Relaxed point defects in Mg3ZnO4 (Cm)

Each is one defect in a periodic cell, named by the atoms that it adds and removes. Nearby atoms may have rearranged, and its site needn't be the most stable one. Unless it was free, the lattice is the bulk crystal's, which may come from another functional.

One interstitial P atom (Mg27O36PZn9, charge +1, atomic moments summing to 1.3 μB), loosely relaxed in r2SCAN:
73
Lattice="0 -9.8231 0 8.9291 0 4.9205 -8.5551 -4.9115 4.9702" pbc="T T T"
O -0.174 -8.236 1.047
O -0.176 -4.872 1.05
O -0.023 -1.64 1.108
O 2.67 -3.258 1.527
O 2.679 -0.029 1.526
Zn 1.691 -1.641 2.108
Zn 1.391 -8.584 2.152
P 2.466 -6.55 2.226
Zn 1.378 -4.518 2.169
Mg -1.417 -11.463 2.503
Mg 4.425 -9.811 2.493
Mg -1.489 -8.179 2.543
Mg -1.494 -4.929 2.543
Mg 4.418 -3.298 2.492
O -1.343 -9.821 3.581
O 4.557 -8.195 3.595
O -1.35 -6.553 3.616
O 4.555 -4.904 3.606
O -1.342 -3.286 3.579
O 4.442 -1.643 3.552
O -4.473 -9.782 3.941
O 7.049 -6.548 3.928
O 1.292 -11.462 4.037
O -4.494 -6.552 4.04
O -4.474 -3.314 3.961
O 7.137 -3.243 3.986
O 7.133 -0.039 3.983
O 1.246 -8.245 4.084
O 1.25 -4.851 4.099
Mg -5.343 -11.457 4.296
Mg 6.159 -1.643 4.5
Mg 0.319 -9.864 4.622
Mg -5.424 -8.181 4.565
Mg 6.258 -8.245 4.596
Mg 0.348 -6.549 4.598
Mg -5.424 -4.924 4.564
Mg 6.255 -4.855 4.603
Mg 0.316 -3.233 4.628
Mg -2.749 -13.09 4.95
Mg 3.059 -11.465 4.939
Mg -2.756 -9.845 4.947
Mg 3.081 -8.183 4.91
Mg 8.839 -6.552 4.914
Mg 3.086 -4.918 4.924
Mg -2.763 -6.556 4.981
O -2.399 -11.468 5.976
O 3.079 -9.824 6.009
O -2.781 -8.212 6.041
O 3.026 -6.555 6.009
O -2.778 -4.9 6.039
O 3.078 -3.276 6.022
O -4.92 -11.395 6.197
O 5.8 -1.642 6.431
O 0.039 -9.762 6.541
O 5.766 -8.156 6.464
O -0.065 -6.551 6.502
O 5.759 -4.944 6.471
O 0.039 -3.334 6.547
Zn 4.833 -9.814 6.934
Zn 4.831 -3.287 6.948
Zn -0.758 -11.458 7.025
Zn -1.046 -8.184 7.026
Zn 4.749 -6.555 7.017
Zn -1.043 -4.914 7.024
Mg 1.68 -6.554 7.439
Mg 1.758 -9.779 7.459
Mg 1.754 -3.32 7.468
Mg -3.432 -11.457 7.634
O 1.752 -11.458 8.561
O 1.777 -8.168 8.56
O 1.776 -4.938 8.559
Mg 0.316 -8.137 9.845
Mg 0.312 -4.97 9.841

One interstitial P atom (Mg27O36PZn9, charge +3), loosely relaxed in r2SCAN:
73
Lattice="0 -9.8231 0 8.9291 0 4.9205 -8.5551 -4.9115 4.9702" pbc="T T T"
Mg 0.042 -3.336 0.05
O -0.021 -8.229 1.07
O -0.018 -4.954 1.126
O -0.058 -1.641 1.069
O 2.717 -6.602 1.5
O 2.605 -3.372 1.481
Zn 1.716 -8.156 2.039
Zn 1.709 -4.999 2.09
Zn 1.598 -1.819 2.088
Mg 4.403 -3.23 2.448
Mg 4.431 -6.527 2.493
Mg -1.414 -4.936 2.493
Mg -1.391 -11.463 2.55
Mg -1.364 -8.199 2.551
Mg 5.13 -9.794 2.98
O -1.294 -9.829 3.616
O -1.224 -6.553 3.589
O 4.51 -4.879 3.558
O -1.36 -3.31 3.58
O 4.595 -8.107 3.659
O 4.598 -1.673 3.688
O -4.514 -13.011 3.934
O 6.99 -9.812 3.913
O -4.47 -9.76 4.024
O 1.429 -8.245 3.952
O 7.226 -6.509 3.985
O 1.395 -4.898 4.026
O 7.25 -3.314 4.046
O 1.372 -1.655 3.975
Mg -5.766 -4.585 4.068
O -4.723 -6.295 4.249
Mg 0.558 -6.57 4.425
Mg 0.434 -9.847 4.533
Mg -5.497 -8.229 4.546
Mg 6.226 -4.906 4.514
Mg 0.379 -3.294 4.47
Mg -5.403 -11.39 4.554
Mg 6.297 -1.763 4.64
Mg 6.295 -8.044 4.654
Mg -2.804 -13.067 4.881
Mg 3.116 -11.45 4.933
Mg 8.799 -9.844 4.943
Mg 3.137 -8.202 4.945
Mg 3.129 -4.872 4.941
Mg -8.529 -11.454 4.978
Mg -2.728 -9.835 4.95
Mg -1.989 -6.645 5.322
P -4.545 -5.976 5.832
O -3.179 -5.037 5.9
O -2.794 -11.492 6.02
O 3.108 -9.822 6.027
O 3.072 -3.254 6.041
O -2.654 -8.263 6.106
O 3.055 -6.541 6.055
O -5.781 -4.969 6.065
O -0.197 -6.578 6.328
O -0.123 -13.05 6.364
O 5.848 -11.413 6.5
O 0.045 -9.893 6.453
O 5.82 -8.134 6.544
O 5.775 -4.898 6.451
Zn 4.837 -6.516 6.876
Zn 4.845 -3.203 6.94
Zn -1.085 -11.433 7.002
Zn 4.832 -9.812 7.015
Zn -0.974 -8.409 7.139
Zn -0.507 -4.864 7.231
Mg 1.599 -12.893 7.273
Mg 1.591 -6.643 7.33
Mg 1.747 -9.833 7.436
O 1.403 -4.865 8.277
O 1.798 -11.454 8.538
O 1.748 -8.172 8.493

One interstitial P atom (Mg27O36PZn9, charge +5), loosely relaxed in r2SCAN:
73
Lattice="0 -9.8231 0 8.9291 0 4.9205 -8.5551 -4.9115 4.9702" pbc="T T T"
Mg 0.023 -6.544 0.078
Mg 0.022 -3.279 0.078
O 0.035 -8.238 1.106
O -0.03 -4.911 1.145
O 0.033 -1.586 1.107
O 2.7 -6.56 1.556
O 2.701 -3.258 1.554
Zn 1.682 -8.09 2.134
Zn 1.727 -4.907 2.053
Zn 1.681 -1.73 2.133
Mg -1.34 -11.396 2.538
Mg -1.34 -8.257 2.535
Mg 4.404 -6.524 2.545
Mg -1.418 -4.914 2.51
Mg 4.402 -3.301 2.546
Mg 4.606 -9.824 2.848
O -1.354 -6.564 3.539
O -1.352 -3.266 3.542
O -1.302 -9.826 3.688
O 4.516 -8.12 3.695
O 4.519 -4.913 3.656
O 4.518 -1.705 3.695
O 7.079 -9.823 3.916
O 1.361 -4.913 4.021
O 1.4 -11.457 4.051
O -4.549 -9.823 4.062
O 1.4 -8.188 4.052
O 7.207 -6.54 4.069
O 7.205 -3.283 4.071
O -4.806 -6.14 4.287
O -4.814 -3.683 4.282
Mg 0.415 -6.552 4.395
Mg 0.42 -3.273 4.393
Mg 6.286 -8.169 4.548
Mg -5.465 -11.485 4.625
Mg 0.431 -9.823 4.615
Mg -5.463 -8.16 4.623
Mg 6.253 -4.912 4.558
Mg 6.286 -1.653 4.551
Mg 3.071 -4.916 4.903
Mg 3.099 -11.474 5.033
Mg -2.788 -9.825 4.966
Mg 3.099 -8.177 5.036
P -4.649 -4.909 5.201
Mg -2.17 -13.01 5.264
Mg -2.177 -6.64 5.26
O -3.192 -4.911 5.819
O -2.803 -11.431 6.102
O 3.077 -9.827 6.084
O -2.806 -8.219 6.103
O -0.323 -13.043 6.274
O -0.326 -6.605 6.275
O 3.106 -6.442 6.262
O 3.103 -3.387 6.262
O -5.584 -4.91 6.423
O 5.878 -11.361 6.475
O 0.034 -9.821 6.543
O 5.878 -8.292 6.471
O 5.699 -4.912 6.544
Zn 5.033 -6.686 6.721
Zn 5.029 -3.142 6.721
Zn -1.1 -11.283 7.128
Zn 4.781 -9.827 7.075
Zn -1.105 -8.362 7.129
Zn -0.562 -4.913 7.218
Mg 1.402 -12.877 7.318
Mg 1.403 -6.774 7.316
Mg 1.749 -9.823 7.539
Mg 3.276 -4.916 7.671
O 1.365 -4.913 8.127
O 1.769 -11.485 8.565
O 1.769 -8.162 8.567
Mg 0.366 -4.913 9.874

One interstitial P atom (Mg27O36PZn9, charge -2, atomic moments summing to 0.7 μB), loosely relaxed in r2SCAN:
73
Lattice="0 -9.8231 0 8.9291 0 4.9205 -8.5551 -4.9115 4.9702" pbc="T T T"
O -0.83 -8.245 0.582
O -0.804 -4.833 0.587
O 0.011 -1.627 1.051
O 2.78 -3.25 1.597
O 2.836 -0.054 1.608
P 0.923 -6.63 1.708
Zn 1.755 -1.63 2.073
Zn 2.21 -4.955 2.347
Zn 2.318 -8.179 2.414
Mg -1.467 -8.134 2.403
Mg -1.437 -4.967 2.405
Mg -1.318 -11.461 2.512
Mg 4.546 -3.269 2.546
Mg 4.594 -0.026 2.554
O -1.324 -9.766 3.539
O -1.317 -3.33 3.539
O -1.434 -6.552 3.605
O 4.424 -1.647 3.62
O 4.569 -8.256 3.67
O 4.591 -4.829 3.694
O 1.257 -11.46 3.995
O -4.593 -13.061 4.079
O -4.59 -9.861 4.079
O -4.562 -6.548 4.141
O 1.523 -4.839 4.235
O 1.549 -8.267 4.282
Mg 0.508 -6.561 4.348
Mg 0.4 -9.773 4.523
Mg 0.399 -3.321 4.527
Mg 6.122 -1.641 4.544
Mg 6.337 -8.265 4.618
Mg -5.483 -8.201 4.623
Mg -5.486 -4.896 4.632
Mg 6.353 -4.81 4.629
Mg -5.64 -11.463 4.744
Mg 3.005 -11.462 4.943
Mg -2.787 -9.836 4.904
Mg -2.784 -3.269 4.896
Mg -2.781 -6.55 4.968
Mg 3.29 -8.205 5.146
Mg 3.263 -4.892 5.11
O -2.526 -11.466 5.893
O -2.771 -8.207 5.996
O -2.75 -4.893 5.99
O 3.125 -9.904 6.094
O 3.118 -6.538 6.138
O 3.116 -3.207 6.088
O 0.008 -6.549 6.327
O 0.024 -9.773 6.445
O 0.035 -3.322 6.449
O 5.875 -11.467 6.492
O 5.593 -8.209 6.515
O 5.626 -4.889 6.532
O -5.122 -11.421 6.636
Zn -0.854 -11.46 6.854
Zn -0.992 -8.147 6.893
Zn -0.98 -4.948 6.895
Zn 4.806 -9.911 7.101
Zn 4.803 -3.206 7.095
Zn 4.797 -6.539 7.151
Mg 1.724 -9.794 7.429
Mg 1.666 -6.545 7.4
Mg 1.73 -3.296 7.44
Mg -3.532 -11.444 7.676
O 1.668 -11.453 8.411
O 1.744 -8.161 8.533
O 1.736 -4.931 8.543
O -1.703 -11.452 8.65
O -1.497 -8.035 8.762
O -1.524 -5.047 8.761
Mg 0.076 -11.446 9.596
Mg 0.229 -8.128 9.77
Mg 0.214 -4.952 9.771

One interstitial P atom (Mg27O36PZn9, atomic moments summing to 0.6 μB), loosely relaxed in r2SCAN:
73
Lattice="0 -9.8231 0 8.9291 0 4.9205 -8.5551 -4.9115 4.9702" pbc="T T T"
O -0.232 -8.103 0.955
O -0.22 -1.713 0.958
O 0.007 -4.91 1.111
P 2.513 -9.811 1.727
Zn 1.476 -7.839 1.996
Zn 1.487 -1.982 1.992
Zn 1.737 -4.91 2.109
Mg -1.419 -8.163 2.55
Mg -1.443 -4.913 2.455
Mg -1.415 -11.484 2.55
Mg 5.066 -9.824 2.95
O 3.075 -9.82 3.199
O 4.476 -4.911 3.524
O -1.296 -9.824 3.559
O -1.365 -6.504 3.593
O -1.366 -3.32 3.593
O 4.775 -7.994 3.666
O 4.772 -1.831 3.665
O 7.075 -9.821 3.93
O 1.223 -8.068 3.936
O -4.467 -6.568 3.94
O -4.472 -3.261 3.943
O 1.223 -1.752 3.929
O -4.461 -9.825 3.96
O 1.328 -4.91 4.018
Mg -5.368 -4.917 4.26
Mg -5.395 -11.443 4.512
Mg 0.453 -9.821 4.451
Mg -5.393 -8.206 4.508
Mg 6.189 -4.908 4.451
Mg 6.44 -8.053 4.645
Mg 0.341 -6.495 4.56
Mg 0.342 -3.326 4.559
Mg 6.436 -1.765 4.642
Mg 3.108 -8.241 4.714
Mg 3.108 -1.586 4.715
Mg -2.726 -9.825 4.891
Mg 3.095 -4.914 4.907
Mg -2.766 -6.527 4.958
Mg -2.768 -3.299 4.957
O 3.085 -9.826 5.935
O 3.06 -6.593 5.944
O 3.062 -3.234 5.945
O -2.742 -11.453 5.975
O -2.738 -8.197 5.976
O -2.736 -4.912 6.087
O -5.82 -11.375 6.438
O 0.023 -9.823 6.376
O -5.817 -8.269 6.434
O 5.769 -4.915 6.379
O -0.026 -13.081 6.474
O 5.83 -11.457 6.492
O 5.827 -8.196 6.492
O -0.028 -6.559 6.474
Zn 4.801 -9.827 6.923
Zn 4.8 -6.594 6.892
Zn 4.802 -3.239 6.895
Zn -1.007 -11.415 6.953
Zn -1.001 -8.228 6.951
Zn -0.921 -4.908 6.976
Mg 1.749 -9.824 7.347
Mg 1.72 -13.054 7.376
Mg -4.076 -11.447 7.419
Mg -4.074 -8.201 7.417
Mg 1.718 -6.594 7.375
O 1.812 -11.439 8.484
O 1.813 -8.208 8.482
O 1.745 -4.912 8.475
O -1.306 -11.354 8.884
O -1.303 -8.285 8.884
Mg 0.387 -11.364 9.802
Mg 0.39 -8.277 9.803
Mg 0.315 -4.908 9.848

One interstitial P atom (Mg27O36PZn9, charge +2, atomic moments summing to 0.7 μB), loosely relaxed in r2SCAN:
73
Lattice="0 -9.8231 0 8.9291 0 4.9205 -8.5551 -4.9115 4.9702" pbc="T T T"
O -0.159 -4.91 1.038
O -0.029 -8.223 1.051
O 0.001 -1.678 1.125
O 2.745 -3.322 1.532
O 2.728 -0.21 1.608
Zn 1.559 -4.761 2.04
Zn 1.709 -1.783 2.135
Zn 1.539 -8.578 2.162
Mg -1.388 -11.477 2.515
Mg -1.373 -8.17 2.526
Mg 4.465 -3.335 2.523
Mg -1.411 -4.954 2.554
Mg 4.474 -0.09 2.567
Mg 5.16 -6.584 2.848
O -1.3 -9.828 3.55
O -1.285 -6.568 3.634
O -1.391 -3.298 3.597
O 4.508 -1.717 3.648
O 4.659 -8.295 3.674
O 4.628 -4.92 3.679
Mg -5.506 -11.231 3.836
O -4.344 -9.745 3.906
O 1.375 -8.254 4.032
O -4.466 -6.52 4.015
O 1.361 -4.953 3.95
O 7.21 -3.257 3.989
O 1.314 -1.699 4.06
Mg 0.375 -9.87 4.53
Mg 0.364 -3.34 4.503
Mg 6.256 -1.653 4.512
Mg 6.389 -8.284 4.601
Mg -5.358 -8.197 4.577
Mg 0.442 -6.597 4.562
Mg 6.404 -4.901 4.613
Mg -5.448 -4.995 4.672
O -4.746 -12.852 4.801
Mg -8.479 -11.467 4.928
Mg 3.158 -8.218 4.921
Mg 3.11 -4.971 4.895
Mg 3.062 -11.475 4.959
Mg -2.67 -9.813 4.964
Mg -2.729 -6.562 4.958
Mg -8.532 -4.988 4.968
Mg -2.594 -13.083 5.123
O -6.206 -10.993 5.703
O -2.769 -8.18 6.047
O 3.082 -6.581 6.005
O -2.54 -11.415 6.078
O 3.12 -9.844 6.054
O -2.772 -4.945 6.07
O 3.099 -3.323 6.056
P -5.313 -12.176 6.205
O -0.06 -9.738 6.403
O -0.073 -3.388 6.394
O 5.808 -11.462 6.462
O 5.881 -8.119 6.452
O 0.036 -6.574 6.481
O 5.82 -4.947 6.498
Zn 4.927 -3.307 6.591
Zn 4.915 -9.72 6.901
Zn -0.742 -11.46 6.99
Zn -1.044 -8.145 7.014
Zn 4.796 -6.575 7.002
Zn -1.016 -5.011 7.017
Mg 1.626 -9.689 7.315
Mg 1.622 -3.396 7.35
Mg 1.755 -6.562 7.456
O 1.597 -11.462 8.21
O 1.831 -8.198 8.55
O 1.833 -4.915 8.556
O -1.427 -11.502 8.881
O -1.312 -4.987 8.956
Mg 0.387 -8.172 9.868

One interstitial P atom (Mg27O36PZn9, charge +4, atomic moments summing to 0.5 μB), loosely relaxed in r2SCAN:
73
Lattice="0 -9.8231 0 8.9291 0 4.9205 -8.5551 -4.9115 4.9702" pbc="T T T"
Mg 0.015 -6.544 0.075
Mg 0.014 -3.281 0.076
O 0.035 -8.235 1.103
O -0.029 -4.913 1.142
O 0.034 -1.591 1.103
O 2.705 -6.563 1.548
O 2.704 -3.256 1.548
Zn 1.732 -4.909 2.044
Zn 1.686 -8.094 2.132
Zn 1.687 -1.722 2.13
Mg -1.335 -11.396 2.537
Mg -1.336 -8.255 2.536
Mg 4.407 -6.527 2.538
Mg -1.419 -4.915 2.509
Mg 4.405 -3.3 2.539
Mg 4.614 -9.825 2.852
O -1.338 -6.564 3.543
O -1.335 -3.266 3.542
O 4.52 -4.914 3.643
O -1.291 -9.826 3.689
O 4.517 -8.118 3.692
O 4.519 -1.709 3.692
O 7.076 -9.824 3.926
O 1.37 -4.913 4.009
O 1.405 -11.457 4.05
O -4.55 -9.821 4.057
O 1.404 -8.187 4.051
O 7.203 -6.536 4.066
O 7.202 -3.288 4.066
O -4.838 -6.14 4.296
O -4.836 -3.68 4.291
Mg 0.428 -6.549 4.403
Mg 0.431 -3.275 4.402
Mg -5.46 -11.487 4.615
Mg 0.442 -9.824 4.614
Mg -5.461 -8.157 4.615
Mg 6.284 -8.165 4.553
Mg 6.244 -4.912 4.567
Mg 6.284 -1.659 4.555
Mg 3.076 -4.914 4.9
Mg 3.104 -11.483 5.039
Mg -2.788 -9.826 4.956
Mg 3.102 -8.167 5.041
P -4.671 -4.909 5.207
Mg -2.166 -13.017 5.26
Mg -2.172 -6.634 5.261
O -3.205 -4.912 5.814
O -2.804 -11.432 6.091
O 3.078 -9.826 6.077
O -2.806 -8.221 6.092
O -0.321 -13.036 6.274
O -0.325 -6.612 6.274
O 3.088 -6.44 6.257
O 3.088 -3.388 6.254
O -5.589 -4.909 6.445
O 5.892 -11.355 6.471
O 0.04 -9.823 6.54
O 5.89 -8.292 6.47
O 5.707 -4.913 6.539
Zn 5.027 -6.69 6.773
Zn 5.026 -3.134 6.771
Zn -1.098 -11.285 7.124
Zn 4.791 -9.826 7.064
Zn -1.101 -8.364 7.125
Zn -0.577 -4.912 7.216
Mg 1.397 -12.874 7.319
Mg 1.395 -6.775 7.32
Mg 1.754 -9.824 7.534
Mg 3.269 -4.913 7.667
O 1.356 -4.913 8.13
O 1.765 -11.481 8.569
O 1.764 -8.168 8.569
Mg 0.359 -4.914 9.876

One interstitial F atom (FMg27O36Zn9, charge +1), loosely relaxed in r2SCAN:
73
Lattice="0 -9.8231 0 8.9291 0 4.9205 -8.5551 -4.9115 4.9702" pbc="T T T"
O -0.023 -8.191 0.996
O 0.036 -4.921 1.043
O 0.037 -1.649 1.059
Zn 1.693 -8 1.781
Zn 1.772 -4.908 2.014
Zn 1.641 -1.867 2.122
Mg -1.37 -4.924 2.427
Mg 4.513 -9.811 2.496
Mg -1.394 -8.219 2.454
Mg -1.378 -1.669 2.458
O 1.842 -8.934 3.438
O -1.278 -9.851 3.539
O 4.573 -8.169 3.532
O -1.308 -6.564 3.522
O 4.52 -4.907 3.518
O -1.293 -3.311 3.547
O 4.495 -1.644 3.514
O 1.388 -4.94 3.948
O -4.419 -9.827 3.976
O -4.424 -6.591 3.961
O -4.449 -3.288 3.971
O 1.361 -1.763 4.01
O 7.171 -0.023 3.961
Mg -5.343 -4.954 4.359
Mg -5.365 -11.451 4.457
Mg 0.41 -9.947 4.535
Mg -5.392 -8.21 4.475
Mg 6.278 -8.187 4.486
Mg 6.241 -4.907 4.464
Mg 0.403 -3.35 4.539
Mg 6.229 -1.663 4.468
O 1.239 -8.127 4.564
Mg 0.321 -6.426 4.561
Mg -2.685 -9.84 4.919
Mg -2.707 -6.579 4.919
Mg 3.136 -4.933 4.904
Mg -2.707 -3.294 4.908
Mg 3.118 -1.673 4.916
Mg 3.216 -8.228 4.96
O -2.71 -11.486 5.985
O 3.143 -9.879 6.014
O -2.697 -8.206 6.001
O 3.155 -6.553 6.003
O -2.749 -4.932 5.997
O 3.11 -3.308 6.002
F -5.69 -4.987 6.296
O -5.758 -11.436 6.399
O -5.797 -8.192 6.41
O 5.832 -8.215 6.392
O 5.845 -4.916 6.389
O -0.007 -3.324 6.45
O 5.851 -1.669 6.393
O -0.015 -9.897 6.454
O -0.023 -6.539 6.464
Zn 4.894 -6.561 6.943
Zn 4.862 -3.288 6.942
Zn -0.991 -11.509 6.988
Zn 4.878 -9.864 6.965
Zn -0.954 -8.227 6.971
Zn -1.014 -4.927 7.004
Mg -4.045 -11.456 7.417
Mg 1.733 -9.848 7.379
Mg -4.075 -8.195 7.395
Mg 1.737 -6.577 7.371
Mg 1.73 -3.296 7.401
O 1.809 -11.482 8.491
O 1.8 -8.208 8.469
O 1.807 -4.941 8.5
O -1.377 -11.456 8.919
O -1.357 -8.19 8.913
Mg 0.363 -11.433 9.798
Mg 0.39 -8.2 9.825
Mg 0.365 -4.953 9.821

One interstitial F atom (FMg27O36Zn9, atomic moments summing to 0.9 μB), loosely relaxed in r2SCAN:
73
Lattice="0 -9.8231 0 8.9291 0 4.9205 -8.5551 -4.9115 4.9702" pbc="T T T"
O 0.046 -8.177 1.076
O 0.004 -4.913 1.071
O 0.058 -1.634 1.1
Zn 1.74 -4.901 2.057
Zn 1.649 -7.996 2.163
Zn 1.698 -1.753 2.187
Mg -1.416 -4.918 2.441
Mg 4.328 -9.801 2.498
Mg -1.365 -8.187 2.487
Mg -1.36 -1.649 2.488
O 2.289 -9.575 3.101
O 4.587 -8.126 3.53
O 4.519 -4.894 3.535
O 4.511 -1.649 3.546
O -1.248 -9.827 3.553
O -1.349 -6.526 3.559
O -1.357 -3.311 3.56
O -4.399 -6.63 3.857
O -4.438 -9.832 3.988
O 7.221 -9.832 4.013
O 1.356 -4.921 3.99
O -4.456 -3.273 3.974
O 1.295 -1.83 4.089
O 1.253 -8.012 4.158
Mg -5.323 -4.977 4.214
Mg 0.535 -9.857 4.446
Mg -5.397 -11.461 4.51
Mg -5.392 -8.189 4.513
Mg 6.286 -8.179 4.468
Mg 6.254 -4.9 4.464
Mg 6.241 -1.636 4.484
Mg 0.302 -6.43 4.58
Mg 0.326 -3.37 4.564
Mg 3.114 -8.232 4.847
Mg -2.673 -9.814 4.909
Mg -2.755 -6.543 4.939
Mg 3.117 -4.919 4.914
Mg 3.082 -1.646 4.903
Mg -8.524 -8.179 4.953
Mg -8.51 -4.923 4.955
Mg -2.737 -3.279 4.952
O -2.712 -11.445 5.999
O 3.115 -9.834 6.005
O -2.718 -8.187 6.011
O 3.111 -6.578 5.972
F -5.497 -5.461 6.018
O 3.114 -3.288 6.02
O -2.783 -4.906 6.052
O 0.023 -9.824 6.398
O -5.831 -8.213 6.45
O 5.886 -8.23 6.384
O 5.811 -4.914 6.376
O 5.86 -1.639 6.415
O -5.816 -11.466 6.451
O -0.05 -6.52 6.482
O -0.054 -3.312 6.477
Zn 4.884 -6.613 6.858
Zn 4.87 -3.255 6.939
Zn -0.963 -11.441 6.97
Zn 4.86 -9.83 6.962
Zn -0.966 -8.207 6.982
Zn -1.063 -4.918 7.047
Mg -4.068 -11.429 7.415
Mg 1.733 -9.824 7.397
Mg -4.099 -8.18 7.412
Mg 1.713 -6.582 7.367
Mg 1.699 -3.271 7.388
O 1.799 -11.464 8.492
O 1.798 -8.193 8.496
O 1.794 -4.927 8.461
O -1.334 -11.441 8.92
O -1.341 -8.176 8.933
Mg 0.397 -11.448 9.856

One interstitial F atom (FMg60O80Zn20, charge -1), relaxed in r2SCAN:
161
Lattice="-0.374 -8.1859 -9.8906 0.374 -8.1859 9.8906 -11.6561 -6.5487 0.0331" pbc="T T T"
O -6.126 -11.373 -8.812
F -7.899 -13.099 -8.7
O -3.473 -9.807 -8.379
Zn -10.299 -13.1 -7.81
Zn -4.451 -11.451 -7.811
Mg -7.638 -11.547 -7.467
Mg -1.773 -9.827 -7.389
O -1.69 -11.464 -6.3
O -7.542 -9.865 -6.337
O -1.702 -8.185 -6.304
O -7.513 -13.099 -6.19
O -10.684 -13.096 -5.853
O -4.821 -11.472 -5.861
O -4.857 -8.213 -5.892
O -10.696 -16.389 -5.83
Mg -5.818 -9.856 -5.38
Mg -11.63 -18.019 -5.309
Mg -11.626 -14.736 -5.334
Mg -5.782 -13.1 -5.324
Mg -11.632 -11.458 -5.338
Mg -8.925 -16.352 -4.945
Mg -8.943 -13.097 -4.902
Mg -3.088 -11.471 -4.93
Mg -8.93 -9.843 -4.946
Mg -3.115 -8.192 -4.944
O -8.934 -18 -3.86
O -3.102 -9.826 -3.86
O -8.94 -8.197 -3.859
O -3.129 -6.549 -3.861
O -8.949 -14.738 -3.824
O -3.081 -13.1 -3.836
O -8.951 -11.457 -3.823
O -6.204 -6.58 -3.482
O -6.214 -16.366 -3.439
O -6.19 -13.098 -3.387
O -0.374 -11.462 -3.418
O -6.222 -9.829 -3.441
O -0.393 -8.179 -3.438
O -0.401 -4.913 -3.443
Zn -7.193 -14.732 -2.869
Zn -7.195 -11.464 -2.868
Zn -1.363 -9.823 -2.884
Zn -7.2 -8.183 -2.868
Zn -1.384 -6.548 -2.883
Zn -1.38 -3.274 -2.886
Zn -1.334 -13.104 -2.849
Mg -4.482 -16.358 -2.467
Mg -4.49 -9.836 -2.47
Mg -4.515 -6.546 -2.451
Mg -10.293 -18.012 -2.428
Mg -10.326 -14.736 -2.429
Mg -4.46 -13.099 -2.434
Mg -10.333 -11.458 -2.432
Mg -10.302 -8.184 -2.429
O -4.399 -14.738 -1.352
O -4.406 -11.457 -1.357
O -4.423 -8.202 -1.389
O -4.468 -4.914 -1.352
O -10.241 -19.643 -1.342
O -10.252 -16.37 -1.341
O -10.258 -13.096 -1.343
O -10.26 -9.826 -1.342
O -1.773 -3.294 -0.951
O -7.577 -18.028 -0.926
O -1.721 -16.377 -0.924
O -7.58 -14.741 -0.928
O -1.728 -13.094 -0.917
O -7.581 -11.453 -0.926
O -1.756 -9.809 -0.95
O -7.583 -8.167 -0.925
O -1.767 -6.54 -0.945
Mg -8.507 -19.701 -0.366
Mg -8.521 -16.386 -0.399
Mg -2.664 -14.74 -0.399
Mg -8.523 -13.097 -0.404
Mg -2.675 -11.456 -0.402
Mg -8.529 -9.81 -0.4
Mg -2.707 -8.18 -0.419
Mg -8.51 -6.493 -0.366
Mg -2.742 -4.914 -0.404
Mg -5.81 -17.981 -0.017
Mg -5.824 -14.727 -0.004
Mg -5.826 -11.466 -0.002
Mg -0.014 -9.806 -0.017
Mg -5.82 -8.212 -0.016
Mg -0.018 -6.546 -0.016
Mg -5.925 -4.911 0.034
Mg -0.026 -3.294 -0.022
Mg -11.619 -19.632 0.059
Mg -11.618 -6.566 0.057
O -5.84 -16.354 1.078
O -0.036 -14.736 1.083
O -5.84 -13.098 1.084
O -0.076 -11.419 1.077
O -5.835 -9.837 1.079
O -0.012 -8.175 1.071
O -5.746 -6.636 1.082
O -0.01 -4.92 1.073
O -0.063 -1.682 1.074
O -9.115 -19.529 1.538
O -8.95 -16.346 1.522
O -3.118 -14.734 1.52
O -8.936 -13.1 1.522
O -3.134 -11.455 1.517
O -8.942 -9.854 1.524
O -3.079 -8.194 1.514
O -9.112 -6.666 1.539
O -3.084 -4.907 1.534
Zn -9.995 -17.924 2.117
Zn -4.097 -16.38 2.06
Zn -9.926 -14.723 2.081
Zn -4.097 -13.099 2.062
Zn -9.925 -11.474 2.078
Zn -4.094 -9.8 2.063
Zn -9.987 -8.277 2.114
Zn -4.07 -6.546 2.081
Mg -7.262 -6.463 2.423
Mg -7.22 -16.402 2.48
Mg -1.394 -14.736 2.495
Mg -7.213 -13.098 2.493
Mg -1.418 -11.451 2.5
Mg -7.214 -9.795 2.483
Mg -1.369 -8.183 2.498
Mg -1.366 -4.913 2.499
O -7.151 -14.753 3.561
O -1.336 -13.095 3.58
O -7.145 -11.445 3.562
O -1.334 -9.819 3.591
O -7.163 -8.144 3.555
O -1.292 -6.549 3.59
O -10.316 -14.747 4.017
O -4.484 -13.099 4.001
O -10.308 -11.452 4.017
O -4.479 -9.793 4.002
O -4.436 -6.538 4.031
O -10.329 -17.991 4.063
Mg -5.419 -14.755 4.497
Mg -5.414 -11.441 4.5
Mg -5.44 -8.151 4.511
Mg -11.27 -16.364 4.581
Mg -11.22 -13.097 4.577
Mg -8.559 -14.759 4.927
Mg -2.741 -13.097 4.947
Mg -8.553 -11.44 4.927
Mg -2.74 -9.81 4.955
Mg -2.696 -6.545 4.959
O -8.596 -13.099 5.954
O -2.753 -11.459 6.028
O -2.712 -8.18 6.043
O -5.825 -11.433 6.413
O -0.011 -9.823 6.472
O 0.023 -6.546 6.47
Zn -6.808 -13.101 6.866
Zn -6.819 -9.827 7.021
Zn -0.968 -8.172 7.032
Mg -4.132 -11.462 7.445
Mg -9.878 -13.097 7.463
O -9.868 -14.737 8.547
O -4.033 -9.804 8.506
O -7.234 -13.098 8.72
Mg -2.309 -9.823 9.477
